Relaxed crystal structures

CsWO3F (P1), relaxed in r2SCAN:
{"group": "P1", "cell": {"a": 7.632, "b": 3.847, "c": 6.782, "alpha": 89.6, "beta": 89.69, "gamma": 89.9}, "sites": [["Cs", "1a", 0.26, 0.52, 0.025], ["Cs", "1a", 0.7602, 0.5206, 0.9567], ["W", "1a", 0.0257, 0.048, 0.4872], ["W", "1a", 0.5202, 0.0473, 0.4894], ["O", "1a", 0.0075, 0.5174, 0.4602], ["O", "1a", 0.5081, 0.5169, 0.4576], ["O", "1a", 0.259, 0.014, 0.4236], ["O", "1a", 0.759, 0.0126, 0.4969], ["O", "1a", 0.0388, 0.015, 0.7433], ["O", "1a", 0.4767, 0.0143, 0.7419], ["F", "1a", 0.9784, 0.0116, 0.1889], ["F", "1a", 0.5338, 0.0114, 0.1865]]}

CsZrO2F (P4/mmm), relaxed in r2SCAN:
{"group": "P4/mmm", "cell": {"a": 4.18, "c": 4.526}, "sites": [["Cs", "1a", 0, 0, 0], ["Zr", "1d", 0.5, 0.5, 0.5], ["O", "2e", 0, 0.5, 0.5], ["F", "1c", 0.5, 0.5, 0]]}

CsWO3F (Pmn21), relaxed in r2SCAN:
{"group": "Pmn2_1", "cell": {"a": 5.437, "b": 6.797, "c": 5.442}, "sites": [["Cs", "2a", 0, 0.0027, 0.503], ["W", "2a", 0, 0.5266, 0.0337], ["O", "4b", 0.2508, 0.5025, 0.2524], ["O", "2a", 0, 0.7826, -0.003], ["F", "2a", 0, 0.2255, 0.9958]]}

CsRbW2O6F2 (P1), relaxed in r2SCAN:
{"group": "P1", "cell": {"a": 7.565, "b": 3.836, "c": 6.648, "alpha": 89.37, "beta": 89.75, "gamma": 89.93}, "sites": [["Rb", "1a", 0.26, 0.52, 0.035], ["Cs", "1a", 0.7599, 0.5166, 0.9542], ["W", "1a", 0.0232, 0.0399, 0.4887], ["W", "1a", 0.5149, 0.0401, 0.4899], ["O", "1a", 0.0055, 0.5109, 0.4609], ["O", "1a", 0.5077, 0.5111, 0.4569], ["O", "1a", 0.2583, 0.0057, 0.415], ["O", "1a", 0.7582, 0.0034, 0.5028], ["O", "1a", 0.0492, 0.0067, 0.7485], ["O", "1a", 0.4664, 0.007, 0.7461], ["F", "1a", 0.9809, 0.0075, 0.1823], ["F", "1a", 0.5313, 0.0083, 0.1805]]}

CsWO3F (Cm), relaxed in PBE0:
{"group": "Cm", "cell": {"a": 5.431, "b": 5.418, "c": 6.907, "beta": 89.41}, "sites": [["Cs", "2a", 0.52, 0, 0.01], ["W", "2a", 0.0474, 0, 0.501], ["O", "4b", 0.2647, 0.2513, 0.4712], ["O", "2a", 0.0154, 0, 0.7513], ["F", "2a", 0.0119, 0, 0.2029]]}

CsWO3F (Cmc21), relaxed in r2SCAN:
{"group": "Cmc2_1", "cell": {"a": 5.429, "b": 5.437, "c": 13.615}, "sites": [["Cs", "4a", 0, 0.4946, 0.005], ["W", "4a", 0, 0.0286, 0.2505], ["O", "8b", 0.2516, 0.2474, 0.2354], ["O", "4a", 0, -0.0002, 0.3783], ["F", "4a", 0, 0.9902, 0.0995]]}

Cs2KWO3F3 (R3m), relaxed in r2SCAN:
{"group": "R3m", "cell": {"a": 6.426, "c": 15.969}, "sites": [["W", "3a", 0, 0, 0.02], ["K", "3a", 0, 0, 0.5057], ["Cs", "3a", 0, 0, 0.2596], ["Cs", "3a", 0, 0, 0.759], ["O", "9b", 0.1423, -0.1423, 0.0703], ["F", "9b", -0.1361, 0.1361, 0.9295]]}
